Relaxed point defects in Ag3YTe3 (R-3)

Each is one defect in a periodic cell, named by the atoms that it adds and removes. Nearby atoms may have rearranged, and its site needn't be the most stable one. Unless it was free, the lattice is the bulk crystal's, which may come from another functional.

One Te vacancy (Ag24Te23Y8, charge +2), loosely relaxed in r2SCAN+rVV10:
55
Lattice="-7.7263 -4.4608 7.3335 0 8.9216 7.3335 -7.7263 4.4608 -7.3335" pbc="T T T"
Y -7.69 4.605 -3.703
Te -8.928 2.29 -2.093
Te -5.069 4.398 -2.094
Te -8.966 6.859 -2.044
Ag -6.474 2.273 -0.759
Ag -10.094 4.631 -0.797
Ag -6.424 6.446 -0.783
Ag -10.81 0.907 -0.702
Ag -13.182 0.206 0.732
Ag -1.398 2.04 0.74
Ag -5.631 8.792 0.717
Ag -8.909 2.268 0.839
Ag -12.558 4.454 0.758
Ag -4.935 4.477 0.761
Ag -9.11 6.944 0.768
Ag -8.76 11.048 0.795
Ag -5.14 0.231 0.863
Te -10.365 0.062 1.893
Te -2.561 -0.143 2.026
Te -14.22 2.416 1.971
Te -2.468 4.404 2.017
Te -6.415 2.354 2.092
Te -10.115 4.528 2.111
Te -6.557 6.552 2.113
Te -6.211 11.204 2.053
Te -10.329 9.01 2.174
Y -11.786 6.638 3.488
Y -7.551 9.074 3.508
Y -11.586 2.257 3.625
Y -7.691 0.019 3.655
Y -3.804 2.166 3.652
Y -3.878 6.608 3.704
Te -9.183 -2.21 5.198
Te -8.893 2.394 5.211
Te -13.082 4.454 5.195
Te -12.907 8.904 5.192
Te -5.029 -0.18 5.261
Te -5.326 4.377 5.269
Te -1.233 6.548 5.274
Te -5.096 8.977 5.303
Ag -6.69 -2.189 6.427
Ag -10.184 0.219 6.468
Ag -6.349 1.927 6.484
Ag -14.06 6.787 6.536
Ag -2.452 8.731 6.501
Ag -10.938 3.658 6.627
Ag -2.857 4.608 6.613
Ag -5.397 6.692 6.776
Ag -9.016 2.27 8.114
Ag -5.246 4.176 8.167
Ag -8.997 6.661 8.938
Te -6.534 2.05 9.343
Te -10.463 4.391 9.266
Te -6.326 6.653 9.384
Y -7.824 4.42 10.938

One Te vacancy (Ag24Te23Y8, charge -2), loosely relaxed in r2SCAN+rVV10:
55
Lattice="-7.7263 -4.4608 7.3335 0 8.9216 7.3335 -7.7263 4.4608 -7.3335" pbc="T T T"
Y -7.737 4.442 -3.591
Te -9.164 2.261 -1.999
Te -5.104 4.372 -2.01
Te -8.946 6.879 -2.043
Ag -6.614 2.147 -0.843
Ag -10.178 4.697 -0.796
Ag -6.313 6.613 -0.791
Ag -1.381 2.02 0.844
Ag -9.084 2.123 0.789
Ag -12.651 4.481 0.824
Ag -4.961 4.477 0.818
Ag -9.15 6.946 0.786
Ag -8.801 11.092 0.778
Ag -13.034 0.225 0.907
Ag -5.195 0.194 0.874
Ag -5.185 8.728 0.968
Te -10.355 -0.014 1.949
Te -10.458 9.092 1.985
Te -2.619 -0.122 2.088
Te -6.483 2.332 2.056
Te -14.234 2.426 2.138
Te -2.464 4.442 2.063
Te -10.15 4.501 2.09
Te -6.571 6.574 2.08
Te -6.327 11.169 2.069
Y -3.837 6.723 3.63
Y -7.863 8.968 3.561
Y -7.813 0.002 3.675
Y -11.563 2.213 3.652
Y -3.878 2.201 3.688
Y -11.473 6.777 3.705
Te -5.28 4.447 5.21
Te -5.127 -0.114 5.319
Te -8.95 2.372 5.307
Te -1.241 6.647 5.298
Te -9.192 -2.222 5.35
Te -12.738 9.028 5.425
Te -12.598 4.498 5.494
Te -5.422 8.615 5.464
Ag -9.536 7.778 5.621
Ag -7.227 6.34 6.111
Ag -9.833 5.051 6.256
Ag -2.864 4.593 6.541
Ag -14.04 6.81 6.492
Ag -2.697 8.717 6.547
Ag -6.66 -2.263 6.586
Ag -10.182 0.229 6.566
Ag -6.333 2.063 6.572
Ag -5.47 4.462 8.035
Ag -9.051 2.455 8.139
Ag -8.917 6.756 8.214
Te -6.425 2.207 9.436
Te -6.396 6.754 9.415
Te -10.307 4.529 9.469
Y -7.627 4.525 11.086

One Te vacancy (Ag24Te23Y8, charge -1, atomic moments summing to 0.6 μB), relaxed in r2SCAN+rVV10:
55
Lattice="-7.7263 -4.4608 7.3335 0 8.9216 7.3335 -7.7263 4.4608 -7.3335" pbc="T T T"
Y -7.749 4.453 -3.569
Te -9.15 2.21 -1.974
Te -5.108 4.374 -1.998
Te -8.961 6.863 -2.019
Ag -6.598 2.172 -0.814
Ag -10.161 4.663 -0.772
Ag -6.348 6.579 -0.745
Ag -1.382 2 0.834
Ag -9.087 2.137 0.83
Ag -12.656 4.47 0.832
Ag -4.947 4.477 0.829
Ag -9.096 6.935 0.795
Ag -8.807 11.116 0.799
Ag -12.977 0.227 0.881
Ag -5.196 0.193 0.885
Ag -5.241 8.733 0.958
Te -10.326 -0.045 1.953
Te -2.632 -0.11 2.13
Te -6.484 2.339 2.076
Te -14.225 2.38 2.134
Te -2.468 4.412 2.083
Te -10.159 4.5 2.109
Te -6.55 6.562 2.136
Te -10.392 9.051 2.054
Te -6.318 11.184 2.073
Y -11.555 2.179 3.643
Y -11.608 6.723 3.644
Y -3.799 6.721 3.644
Y -7.77 8.987 3.59
Y -7.778 -0.008 3.68
Y -3.917 2.234 3.746
Te -9.176 -2.237 5.334
Te -5.114 -0.138 5.329
Te -8.948 2.361 5.32
Te -5.293 4.51 5.325
Te -1.213 6.645 5.313
Te -5.339 8.681 5.449
Te -12.726 9 5.396
Te -12.597 4.46 5.491
Ag -9.775 8.014 5.729
Ag -7.352 6.614 5.839
Ag -9.843 5.202 5.987
Ag -6.318 2.064 6.536
Ag -14.009 6.78 6.502
Ag -6.659 -2.275 6.582
Ag -10.182 0.184 6.554
Ag -2.826 4.616 6.582
Ag -2.632 8.711 6.597
Ag -9.134 2.371 8.14
Ag -8.914 6.707 8.127
Ag -5.324 4.349 8.165
Te -6.413 6.731 9.32
Te -6.5 2.137 9.417
Te -10.309 4.52 9.39
Y -7.656 4.534 11.028

One Y vacancy (Ag24Te24Y7, charge -3), relaxed in r2SCAN+rVV10:
55
Lattice="-7.7263 -4.4608 7.3335 0 8.9216 7.3335 -7.7263 4.4608 -7.3335" pbc="T T T"
Te -5.187 4.389 -2.058
Te -8.934 6.738 -2.053
Te -9.072 2.301 -2.046
Ag -6.594 2.225 -0.769
Ag -10.24 4.629 -0.783
Ag -6.342 6.572 -0.768
Ag -12.885 0.193 0.785
Ag -5.025 0.225 0.818
Ag -9.079 2.038 0.781
Ag -1.433 2.09 0.804
Ag -12.716 4.21 0.824
Ag -4.959 4.474 0.772
Ag -9.13 6.844 0.776
Ag -5.421 8.908 0.813
Ag -8.816 11.074 0.808
Te -10.326 -0.143 2.034
Te -2.448 4.475 2.026
Te -10.391 9.016 2.025
Te -2.549 -0.108 2.084
Te -14.249 2.238 2.074
Te -6.441 2.315 2.064
Te -10.199 4.415 2.056
Te -6.504 6.627 2.061
Te -6.356 11.22 2.079
Y -11.689 2.141 3.64
Y -3.736 2.176 3.649
Y -7.747 9.058 3.64
Y -7.715 0.031 3.669
Y -11.556 6.672 3.658
Y -3.89 6.671 3.67
Te -8.971 2.369 5.236
Te -5.298 4.446 5.246
Te -9.101 -2.2 5.283
Te -5.115 -0.074 5.282
Te -12.961 4.469 5.264
Te -8.929 6.602 5.251
Te -1.272 6.618 5.293
Te -12.828 8.978 5.276
Te -5.107 9.005 5.27
Ag -10.365 0.242 6.416
Ag -2.761 4.319 6.437
Ag -10.101 8.858 6.438
Ag -6.629 -2.224 6.59
Ag -6.427 2.002 6.576
Ag -10.515 4.572 6.568
Ag -14.059 6.842 6.586
Ag -6.243 6.837 6.579
Ag -2.497 8.764 6.592
Ag -9.089 2.378 8.059
Ag -5.263 4.293 8.07
Ag -8.818 6.66 8.069
Te -6.476 2.141 9.388
Te -10.336 4.516 9.377
Te -6.346 6.682 9.389
Y -7.733 4.458 11.021

One interstitial Te atom (Ag24Te25Y8, charge -2), loosely relaxed in r2SCAN+rVV10:
57
Lattice="-7.7263 -4.4608 7.3335 0 8.9216 7.3335 -7.7263 4.4608 -7.3335" pbc="T T T"
Y -7.825 4.514 -4.283
Te -5.299 4.466 -2.242
Te -8.948 6.683 -2.21
Te -8.899 2.33 -2.14
Ag -6.485 2.135 -0.797
Ag -10.219 4.635 -0.793
Ag -6.394 6.609 -0.819
Ag -8.182 10.375 0.523
Ag -12.608 0.721 0.62
Ag -5.06 4.36 0.625
Ag -8.965 6.92 0.628
Ag -9.167 2.211 0.695
Ag -2.539 1.69 0.784
Ag -5.297 8.76 0.781
Ag -5.128 0.188 0.856
Ag -12.62 4.869 1.051
Te -2.509 4.293 1.825
Te -10.274 -0.019 1.997
Te -6.538 2.36 2.036
Te -14.137 2.577 1.976
Te -6.442 6.554 2.044
Te -10.19 9.037 2.017
Te -10.073 4.556 2.065
Te -5.926 11.101 2.269
Te -3.081 -0.487 2.621
Y -11.602 2.27 3.561
Y -3.745 6.534 3.591
Y -3.914 2.163 3.68
Y -11.52 6.768 3.685
Y -7.565 8.956 3.686
Y -7.707 0.073 3.757
Te -1.069 6.086 4.877
Te -9.359 -1.935 5.161
Te -8.995 2.509 5.245
Te -12.65 9.175 5.18
Te -12.944 4.535 5.257
Te -5.313 4.456 5.287
Te -8.85 6.637 5.281
Te -4.927 8.941 5.306
Te -5.222 0.108 5.563
Ag -10.48 0.43 6.327
Ag -6.859 -2.024 6.42
Ag -2.76 4.502 6.47
Ag -10.038 8.867 6.453
Ag -10.506 4.68 6.63
Ag -6.605 2.211 6.75
Ag -6.14 6.84 6.733
Ag -13.287 6.96 6.773
Ag -3.024 7.424 6.81
Te -0.549 8.758 7.362
Ag -9.176 2.31 8.114
Ag -8.845 6.654 8.106
Ag -5.124 4.424 8.155
Te -6.492 2.438 9.549
Te -10.27 4.469 9.46
Te -6.482 6.627 9.56
Y -7.893 4.513 11.572

One interstitial Te atom (Ag24Te25Y8, charge -1, atomic moments summing to 0.7 μB), loosely relaxed in r2SCAN+rVV10:
57
Lattice="-7.7263 -4.4608 7.3335 0 8.9216 7.3335 -7.7263 4.4608 -7.3335" pbc="T T T"
Y -7.795 4.557 -4.22
Te -5.266 4.453 -2.214
Te -8.974 6.701 -2.197
Te -8.94 2.33 -2.146
Ag -6.504 2.188 -0.807
Ag -10.194 4.617 -0.789
Ag -6.417 6.579 -0.816
Ag -8.236 10.382 0.464
Ag -2.642 1.783 0.624
Ag -8.992 6.921 0.634
Ag -12.624 0.654 0.651
Ag -9.166 2.173 0.698
Ag -5.039 4.38 0.667
Ag -5.193 0.215 0.836
Ag -5.206 8.707 0.792
Ag -12.58 4.838 1.022
Te -2.487 4.322 1.885
Te -10.267 -0.058 2.018
Te -6.544 2.375 2.046
Te -14.12 2.565 2.004
Te -6.452 6.561 2.045
Te -10.229 9.02 2.022
Te -10.053 4.533 2.068
Te -6.072 11.096 2.163
Te -3.012 -0.403 2.5
Y -11.566 2.257 3.577
Y -3.772 6.554 3.606
Y -3.937 2.181 3.676
Y -11.516 6.739 3.698
Y -7.612 8.937 3.693
Y -7.701 0.085 3.758
Te -1.071 6.13 4.947
Te -9.38 -1.945 5.206
Te -12.608 9.155 5.185
Te -8.971 2.495 5.267
Te -12.936 4.501 5.27
Te -5.324 4.455 5.287
Te -8.839 6.613 5.288
Te -4.938 8.959 5.292
Te -5.201 0.044 5.535
Ag -10.466 0.456 6.389
Ag -6.857 -2.013 6.48
Ag -2.812 4.522 6.499
Ag -10.017 8.842 6.466
Ag -10.476 4.662 6.625
Ag -6.559 2.166 6.74
Ag -6.146 6.846 6.715
Ag -13.275 6.926 6.725
Ag -3.055 7.481 6.892
Te -0.514 8.862 7.224
Ag -9.13 2.346 8.139
Ag -8.809 6.629 8.112
Ag -5.189 4.4 8.169
Te -10.272 4.49 9.473
Te -6.501 2.36 9.56
Te -6.438 6.652 9.554
Y -7.826 4.522 11.489

One interstitial Te atom (Ag24Te25Y8, charge -3, atomic moments summing to 0.6 μB), loosely relaxed in r2SCAN+rVV10:
57
Lattice="-7.7263 -4.4608 7.3335 0 8.9216 7.3335 -7.7263 4.4608 -7.3335" pbc="T T T"
Y -7.865 4.522 -4.271
Te -5.303 4.474 -2.239
Te -8.933 6.706 -2.24
Te -8.93 2.35 -2.108
Ag -6.522 2.142 -0.766
Ag -10.174 4.723 -0.752
Ag -6.378 6.616 -0.825
Ag -8.194 10.164 0.478
Ag -5.09 4.404 0.611
Ag -8.888 7.086 0.607
Ag -9.143 2.243 0.713
Ag -5.578 8.908 0.716
Ag -12.836 0.283 0.812
Ag -4.939 0.323 0.807
Ag -2.266 1.714 0.934
Ag -12.627 4.845 1.062
Te -2.549 4.361 1.787
Te -14.115 2.518 1.912
Te -10.227 0.002 1.977
Te -10.249 9.082 2.042
Te -6.496 2.347 2.056
Te -10.062 4.592 2.057
Te -6.425 6.599 2.062
Te -5.893 11.156 2.344
Te -3.138 -0.556 2.664
Y -11.582 2.251 3.515
Y -3.863 2.151 3.64
Y -3.774 6.56 3.615
Y -11.515 6.786 3.687
Y -7.577 8.996 3.681
Y -7.702 0.072 3.794
Te -1.081 6.023 4.763
Te -8.994 2.531 5.225
Te -12.836 4.499 5.228
Te -9.268 -1.939 5.314
Te -5.326 4.446 5.257
Te -8.838 6.644 5.272
Te -4.954 8.982 5.32
Te -12.629 9.147 5.264
Te -5.194 0.155 5.567
Ag -10.504 0.481 6.301
Ag -6.686 -2.106 6.371
Ag -2.783 4.512 6.431
Ag -13.675 6.89 6.528
Ag -10.005 8.872 6.46
Ag -10.518 4.734 6.724
Ag -3.035 7.381 6.683
Ag -6.638 2.183 6.76
Ag -6.012 6.856 6.812
Te -0.588 8.577 7.342
Ag -9.22 2.405 8.093
Ag -5.137 4.393 8.114
Ag -8.793 6.668 8.087
Te -6.494 2.426 9.539
Te -10.294 4.524 9.508
Te -6.485 6.605 9.587
Y -7.896 4.49 11.566

One interstitial Ag atom (Ag25Te24Y8, charge +1), relaxed in r2SCAN+rVV10:
57
Lattice="-7.7263 -4.4608 7.3335 0 8.9216 7.3335 -7.7263 4.4608 -7.3335" pbc="T T T"
Y -7.774 4.476 -3.632
Te -5.107 4.372 -2.077
Te -9.165 2.237 -2.047
Te -8.981 6.832 -2.05
Ag -6.698 2.265 -0.77
Ag -10.168 4.646 -0.792
Ag -6.438 6.432 -0.793
Ag -3.885 6.692 0.548
Ag -4.811 4.004 0.681
Ag -5.73 8.867 0.66
Ag -12.904 0.235 0.782
Ag -9.201 2.06 0.79
Ag -1.438 2.07 0.794
Ag -12.646 4.363 0.79
Ag -9.06 6.887 0.797
Ag -5.265 0.197 0.851
Ag -8.766 11.153 0.855
Te -10.344 -0.136 2.059
Te -2.656 -0.097 2.065
Te -14.243 2.321 2.052
Te -6.543 2.346 2.093
Te -10.168 4.47 2.055
Te -2.446 4.479 2.106
Te -6.463 6.563 2.096
Te -10.331 9.033 2.054
Te -6.268 11.178 2.109
Y -11.591 2.224 3.595
Y -7.714 -0.044 3.695
Y -3.898 2.23 3.673
Y -11.555 6.724 3.691
Y -7.719 8.946 3.673
Y -3.864 6.699 3.876
Te -12.993 4.474 5.242
Te -9.155 -2.242 5.28
Te -5.091 -0.112 5.29
Te -8.966 2.331 5.251
Te -5.306 4.456 5.328
Te -8.935 6.586 5.28
Te -1.211 6.588 5.335
Te -12.816 9.045 5.281
Te -5.102 9.068 5.333
Ag -6.667 -2.19 6.541
Ag -10.229 8.711 6.545
Ag -10.067 0.152 6.565
Ag -6.338 2.019 6.557
Ag -2.807 4.521 6.558
Ag -10.559 4.591 6.567
Ag -14.024 6.902 6.572
Ag -6.304 6.874 6.561
Ag -2.516 8.719 6.567
Ag -8.816 2.689 8.021
Ag -8.808 6.615 8.128
Ag -5.26 4.245 8.184
Te -6.482 2.065 9.421
Te -10.384 4.547 9.434
Te -6.318 6.655 9.393
Y -7.712 4.433 11.001

One interstitial Y atom (Ag24Te24Y9, charge +3), relaxed in r2SCAN+rVV10:
57
Lattice="-7.7263 -4.4608 7.3335 0 8.9216 7.3335 -7.7263 4.4608 -7.3335" pbc="T T T"
Y -7.707 4.434 -3.635
Te -8.938 6.889 -2.098
Te -9.167 2.212 -2.035
Te -5.045 4.5 -1.936
Ag -6.732 2.303 -0.756
Ag -10.129 4.665 -0.829
Ag -7.164 5.398 -0.398
Y -3.861 6.704 0.032
Ag -4.255 3.112 0.42
Ag -6.83 8.785 0.375
Ag -12.954 0.234 0.82
Ag -5.197 0.261 0.832
Ag -1.383 1.919 0.8
Ag -9.18 2.002 0.812
Ag -12.612 4.354 0.795
Ag -9.248 6.931 0.78
Ag -8.762 11.065 0.857
Te -10.128 4.473 2.05
Te -2.539 4.577 2.019
Te -6.339 6.605 2.017
Te -10.355 -0.183 2.083
Te -2.618 -0.166 2.099
Te -14.27 2.357 2.067
Te -6.532 2.394 2.098
Te -10.408 9.042 2.101
Te -6.233 11.12 2.104
Y -11.58 2.228 3.418
Y -7.712 0.016 3.698
Y -3.865 2.208 3.681
Y -11.605 6.701 3.7
Y -7.751 8.91 3.689
Y -3.865 6.706 3.967
Te -9.21 -2.253 5.26
Te -5.063 -0.122 5.289
Te -5.32 4.446 5.319
Te -8.919 6.53 5.28
Te -1.179 6.567 5.318
Te -12.826 9.067 5.305
Te -5.104 9.101 5.306
Te -9.108 2.336 5.393
Te -12.895 4.344 5.402
Ag -6.69 -2.153 6.539
Ag -6.311 1.961 6.578
Ag -2.85 4.597 6.591
Ag -14.033 6.947 6.584
Ag -6.243 6.895 6.581
Ag -10.242 8.674 6.552
Ag -2.535 8.655 6.588
Ag -8.862 0.058 6.912
Ag -11.177 5.837 6.976
Ag -8.25 3.678 7.749
Ag -8.703 6.668 8.142
Ag -5.331 4.253 8.186
Te -10.398 4.431 9.329
Te -6.271 6.719 9.43
Te -6.527 2.034 9.454
Y -7.709 4.465 11.007

One interstitial Y atom (Ag24Te24Y9, charge +2, atomic moments summing to 0.6 μB), relaxed in r2SCAN+rVV10:
57
Lattice="-7.7263 -4.4608 7.3335 0 8.9216 7.3335 -7.7263 4.4608 -7.3335" pbc="T T T"
Y -7.728 4.451 -3.638
Te -8.994 6.896 -2.102
Te -9.184 2.224 -2.031
Te -5.081 4.488 -1.934
Ag -6.729 2.289 -0.785
Ag -10.09 4.677 -0.777
Ag -7.06 5.698 -0.496
Y -3.86 6.71 0.06
Ag -4.289 3.183 0.434
Ag -6.731 8.801 0.413
Ag -12.956 0.224 0.822
Ag -5.15 0.305 0.798
Ag -1.442 1.937 0.841
Ag -9.188 2.017 0.813
Ag -12.607 4.359 0.805
Ag -9.21 6.964 0.822
Ag -8.731 11.005 0.808
Te -6.406 6.601 2.042
Te -10.353 -0.153 2.093
Te -2.623 -0.187 2.111
Te -14.249 2.34 2.076
Te -6.541 2.377 2.096
Te -10.136 4.468 2.075
Te -2.517 4.524 2.053
Te -10.426 9.064 2.107
Te -6.245 11.138 2.11
Y -11.577 2.229 3.541
Y -7.719 -0.003 3.704
Y -3.905 2.189 3.684
Y -11.58 6.704 3.694
Y -7.76 8.929 3.698
Y -3.863 6.706 3.831
Te -9.201 -2.297 5.243
Te -5.065 -0.15 5.299
Te -5.305 4.459 5.295
Te -8.901 6.538 5.281
Te -1.196 6.588 5.299
Te -12.81 9.075 5.303
Te -5.108 9.079 5.286
Te -9.058 2.302 5.397
Te -12.907 4.383 5.386
Ag -6.73 -2.141 6.563
Ag -6.253 1.988 6.552
Ag -2.854 4.596 6.595
Ag -13.974 6.914 6.555
Ag -6.228 6.899 6.587
Ag -10.236 8.646 6.575
Ag -2.55 8.632 6.602
Ag -9.152 -0.014 6.835
Ag -11.086 5.732 6.928
Ag -8.298 3.513 7.799
Ag -5.412 4.281 8.153
Ag -8.685 6.649 8.17
Te -10.37 4.461 9.329
Te -6.245 6.724 9.435
Te -6.497 2.024 9.455
Y -7.675 4.453 11.003

Te in place of one Ag atom (Ag23Te25Y8, charge +3), loosely relaxed in r2SCAN+rVV10:
56
Lattice="-7.7263 -4.4608 7.3335 0 8.9216 7.3335 -7.7263 4.4608 -7.3335" pbc="T T T"
Y -7.692 4.392 -3.772
Te -8.946 6.864 -2.231
Te -9.177 2.292 -2.051
Te -5.133 4.276 -2.019
Ag -10.278 4.763 -0.88
Ag -6.711 2.114 -0.804
Ag -6.245 6.471 -0.767
Ag -12.753 4.45 0.7
Te -8.928 6.823 0.719
Ag -12.974 0.201 0.812
Ag -5.226 0.223 0.824
Ag -1.351 2 0.793
Ag -9.25 2.097 0.796
Ag -4.93 4.319 0.796
Ag -5.223 8.699 0.808
Ag -8.766 11.212 0.853
Te -10.373 -0.127 2.03
Te -6.608 2.362 2.017
Te -2.445 4.436 2.002
Te -10.304 4.452 2.046
Te -10.366 9.004 2.047
Te -2.65 -0.118 2.052
Te -14.214 2.342 2.082
Te -6.278 11.079 2.057
Te -6.375 6.544 2.172
Y -3.979 2.257 3.528
Y -7.765 -0.007 3.68
Y -11.618 2.088 3.747
Y -11.687 6.69 3.812
Y -3.652 6.681 3.757
Y -7.675 8.966 3.835
Te -5.093 -0.082 5.222
Te -5.243 4.5 5.245
Te -9.13 -2.236 5.294
Te -8.975 2.367 5.263
Te -13.036 4.409 5.295
Te -8.975 6.6 5.278
Te -1.086 6.583 5.34
Te -5.034 9.006 5.308
Te -12.826 9.092 5.286
Ag -10.174 0.172 6.486
Ag -6.376 2.065 6.491
Ag -10.52 4.504 6.53
Ag -2.819 4.695 6.542
Ag -10.244 8.747 6.521
Ag -2.457 8.713 6.536
Ag -6.644 -2.119 6.56
Ag -13.869 6.846 6.572
Ag -6.36 6.889 6.551
Ag -9.071 2.426 8.125
Ag -5.383 4.345 8.069
Ag -8.795 6.64 8.146
Te -6.475 2.144 9.364
Te -10.357 4.563 9.377
Te -6.288 6.702 9.383
Y -7.714 4.492 10.952

Te in place of one Ag atom (Ag23Te25Y8, charge +1), relaxed in r2SCAN+rVV10:
56
Lattice="-7.7263 -4.4608 7.3335 0 8.9216 7.3335 -7.7263 4.4608 -7.3335" pbc="T T T"
Y -7.643 4.406 -3.714
Te -8.913 6.709 -2.205
Te -5.015 4.352 -2.109
Te -9.057 2.264 -2.008
Ag -6.567 2.298 -0.783
Ag -10.243 4.739 -0.835
Ag -6.477 6.342 -0.794
Ag -4.935 4.413 0.704
Ag -5.176 0.148 0.761
Ag -12.898 0.183 0.811
Ag -1.436 2.028 0.756
Ag -12.652 4.429 0.805
Ag -8.615 11.18 0.777
Ag -9.079 2.093 0.852
Te -8.805 8.056 0.876
Ag -5.172 8.467 0.86
Te -2.585 -0.197 1.997
Te -10.308 -0.126 2.01
Te -14.225 2.317 1.988
Te -2.514 4.408 2.011
Te -10.154 4.503 1.989
Te -6.144 11.099 2.039
Te -6.424 2.276 2.057
Te -6.548 6.363 2.087
Te -10.847 9.257 2.432
Y -11.559 2.247 3.533
Y -3.799 2.085 3.643
Y -7.745 0.023 3.714
Y -11.681 6.541 3.745
Y -3.837 6.637 3.672
Y -7.706 9.018 3.676
Te -9.187 -2.257 5.244
Te -1.174 6.503 5.233
Te -8.959 6.606 5.212
Te -5.123 -0.156 5.291
Te -8.966 2.375 5.251
Te -13.022 4.336 5.342
Te -5.174 4.375 5.291
Te -12.834 8.991 5.302
Te -5.095 8.972 5.265
Ag -6.698 -2.28 6.493
Ag -10.101 0.147 6.51
Ag -10.512 4.556 6.538
Ag -13.921 6.777 6.524
Ag -6.293 6.773 6.51
Ag -2.492 8.638 6.481
Ag -10.161 8.771 6.51
Ag -6.455 1.956 6.556
Ag -3.128 5.322 6.888
Ag -8.817 6.592 8.038
Ag -9.117 2.393 8.091
Ag -5.527 4.246 8.101
Te -6.573 2.042 9.421
Te -10.344 4.526 9.384
Te -6.366 6.689 9.373
Y -7.723 4.457 10.984

Te in place of one Ag atom (Ag23Te25Y8, charge +2, atomic moments summing to 0.7 μB), relaxed in r2SCAN+rVV10:
56
Lattice="-7.7263 -4.4608 7.3335 0 8.9216 7.3335 -7.7263 4.4608 -7.3335" pbc="T T T"
Y -7.661 4.35 -3.747
Te -8.934 6.802 -2.37
Te -5.065 4.244 -2.103
Te -9.185 2.293 -2.023
Ag -6.688 2.209 -0.818
Ag -10.234 4.903 -0.758
Ag -6.083 6.384 -0.738
Te -8.69 7.545 0.453
Ag -4.917 4.204 0.736
Ag -12.947 0.124 0.79
Ag -5.19 0.218 0.769
Ag -1.373 1.995 0.784
Ag -9.206 2.07 0.816
Ag -12.687 4.433 0.798
Ag -8.718 11.294 0.813
Ag -5.178 8.58 0.906
Te -10.362 -0.156 2.04
Te -14.215 2.272 2.014
Te -6.567 2.297 2.034
Te -2.474 4.421 1.989
Te -6.281 11.027 2.038
Te -2.642 -0.132 2.061
Te -10.215 4.434 2.065
Te -6.525 6.421 2.142
Te -10.478 9.051 2.201
Y -11.585 2.184 3.627
Y -3.953 2.195 3.564
Y -7.762 -0.015 3.713
Y -3.735 6.663 3.681
Y -11.665 6.569 3.769
Y -7.739 8.955 3.831
Te -9.137 -2.264 5.29
Te -5.081 -0.103 5.293
Te -8.962 2.36 5.265
Te -13.059 4.369 5.33
Te -5.22 4.461 5.268
Te -8.971 6.555 5.295
Te -1.157 6.561 5.279
Te -12.794 9.006 5.278
Te -5.076 8.992 5.267
Ag -6.627 -2.213 6.502
Ag -10.161 0.166 6.475
Ag -6.395 2.025 6.525
Ag -10.539 4.472 6.537
Ag -13.942 6.808 6.527
Ag -6.346 6.864 6.544
Ag -10.162 8.746 6.532
Ag -2.534 8.683 6.531
Ag -3.149 5.384 6.847
Ag -9.115 2.39 8.114
Ag -5.521 4.322 8.099
Ag -8.781 6.646 8.145
Te -6.52 2.093 9.392
Te -10.333 4.554 9.386
Te -6.289 6.716 9.406
Y -7.688 4.478 10.973

Te in place of one Y atom (Ag24Te25Y7, charge -1), loosely relaxed in r2SCAN+rVV10:
56
Lattice="-7.7263 -4.4608 7.3335 0 8.9216 7.3335 -7.7263 4.4608 -7.3335" pbc="T T T"
Te -8.125 3.582 -3.578
Te -5.125 4.316 -2.102
Te -8.903 6.898 -1.92
Te -9.356 2.136 -1.532
Ag -6.292 6.515 -0.896
Ag -6.67 2.318 -0.712
Ag -10.431 4.986 -0.677
Ag -8.439 10.483 0.534
Ag -5.218 0.137 0.671
Ag -4.971 8.441 0.679
Ag -13.035 0.154 0.761
Ag -1.489 2.118 0.818
Ag -12.738 4.094 0.847
Ag -4.989 4.56 0.753
Ag -9.19 7.062 0.949
Ag -8.865 2.234 1.267
Te -5.942 10.907 1.646
Te -10.276 -0.017 1.972
Te -2.481 4.525 2.041
Te -2.672 -0.068 2.136
Te -14.326 2.197 2.098
Te -6.237 2.255 2.117
Te -10.251 4.538 2.068
Te -6.576 6.648 2.052
Te -10.407 9.29 2.113
Y -11.716 2.2 3.6
Y -3.956 6.748 3.595
Y -7.731 9.362 3.624
Y -7.702 -0.005 3.692
Y -11.541 6.806 3.659
Y -3.698 2.34 3.875
Te -9.028 2.316 5.214
Te -12.915 4.522 5.226
Te -8.873 6.73 5.155
Te -1.338 6.72 5.246
Te -12.799 9.214 5.182
Te -5.063 9.158 5.204
Te -9.123 -2.226 5.255
Te -5.123 -0.027 5.323
Te -5.311 4.546 5.304
Ag -14.06 6.995 6.206
Ag -10.368 4.648 6.436
Ag -6.294 6.96 6.445
Ag -10.276 0.138 6.492
Ag -6.429 2.116 6.518
Ag -2.79 4.441 6.505
Ag -6.709 -2.147 6.617
Ag -10.639 8.228 6.637
Ag -2.497 8.757 6.688
Ag -8.988 2.385 8.035
Ag -8.751 6.624 8.036
Ag -5.221 4.285 8.145
Te -10.233 4.524 9.317
Te -6.321 6.721 9.334
Te -6.436 2.106 9.366
Y -7.685 4.456 10.936
